Relaxed surfaces of TmCuW2O8 (P2/c)

Miller indices refer to the conventional cell with roughly a = 5.0 Å, b = 5.8 Å, c = 10.9 Å, beta = 113.8°. A slab's termination, or an adsorbate's site, needn't be the most stable one. Unless it was free, the lattice is the bulk crystal's, which may come from another functional.

A (010) slab with CO added as an adsorbate (CCu8O65Tm8W16), relaxed in HSE06+D4 with the first 48 atoms held:
98
Lattice="-9.9568 0 0 -4.4911 -9.8386 0 0 0 25.479" pbc="T T F"
O -7.535 -3.919 6.26
O -2.556 -3.919 6.26
O -9.646 -1 6.26
O -4.668 -1 6.26
O -12.449 -8.525 6.435
O -7.471 -8.525 6.435
O -9.223 -6.233 6.435
O -4.245 -6.233 6.435
Cu -10.836 -7.379 6.791
Cu -5.858 -7.379 6.791
Tm -6.101 -2.46 7.143
Tm -1.123 -2.46 7.143
W -13.36 -9.673 7.392
W -8.382 -9.673 7.392
W -8.312 -5.085 7.392
W -3.333 -5.085 7.392
O -9.802 -3.961 7.886
O -4.824 -3.961 7.886
O -7.378 -0.958 7.886
O -2.4 -0.958 7.886
O -9.879 -8.736 8.006
O -4.9 -8.736 8.006
O -11.793 -6.022 8.006
O -6.815 -6.022 8.006
O -7.215 -3.699 8.9
O -2.236 -3.699 8.9
O -9.966 -1.22 8.9
O -4.988 -1.22 8.9
O -12.433 -8.88 9.223
O -7.455 -8.88 9.223
O -9.239 -5.878 9.223
O -4.26 -5.878 9.223
W -10.824 -4.85 9.543
W -5.845 -4.85 9.543
W -6.357 -0.07 9.543
W -1.379 -0.07 9.543
Cu -8.59 -2.46 10.085
Cu -3.612 -2.46 10.085
Tm -8.347 -7.379 10.557
Tm -3.368 -7.379 10.557
O -10.051 -8.781 10.668
O -5.072 -8.781 10.668
O -11.621 -5.977 10.668
O -6.643 -5.977 10.668
O -10.157 -3.597 10.677
O -5.178 -3.597 10.677
O -7.024 -1.323 10.677
O -2.046 -1.323 10.677
O -7.455 -8.59 12.266
O -12.399 -8.535 12.253
O -9.273 -6.223 12.252
O -4.26 -6.168 12.267
O -7.829 -3.867 12.311
O -9.352 -1.053 12.311
O -2.844 -3.809 12.365
Tm -6.115 -2.477 12.405
Tm -11.065 -2.443 12.405
O -4.381 -1.11 12.363
Cu -10.835 -7.38 12.821
Cu -5.858 -7.379 12.905
W -13.033 -9.77 13.413
W -8.045 -9.816 13.435
W -8.64 -4.988 13.413
W -3.67 -4.942 13.437
O -10.218 -3.953 13.735
O -6.963 -0.967 13.734
O -5.25 -3.956 13.769
O -1.975 -0.964 13.767
O -4.414 -8.581 14.019
O -7.302 -6.177 14.019
O -9.424 -8.702 14.082
O -12.248 -6.056 14.083
O -7.704 -3.907 14.934
O -9.477 -1.013 14.933
O -11.988 -8.874 15.031
O -9.685 -5.885 15.031
O -2.694 -3.772 15.018
O -4.531 -1.148 15.014
O -7.041 -8.882 15.071
O -4.674 -5.876 15.072
W -6.245 -4.881 15.567
W -11.132 -4.714 15.556
W -6.049 -0.206 15.555
W -0.98 -0.039 15.566
Tm -8.443 -7.443 15.755
Tm -13.229 -7.316 15.755
Cu -8.591 -2.46 16.248
Cu -3.611 -2.458 16.319
O -10.218 -3.609 16.523
O -6.963 -1.311 16.522
O -9.815 -8.879 16.703
O -4.699 -8.692 16.654
O -7.017 -6.068 16.655
O -11.856 -5.881 16.704
O -5.553 -3.772 16.659
O -1.673 -1.15 16.657
C -3.621 -2.452 18.163
O -3.626 -2.448 19.288
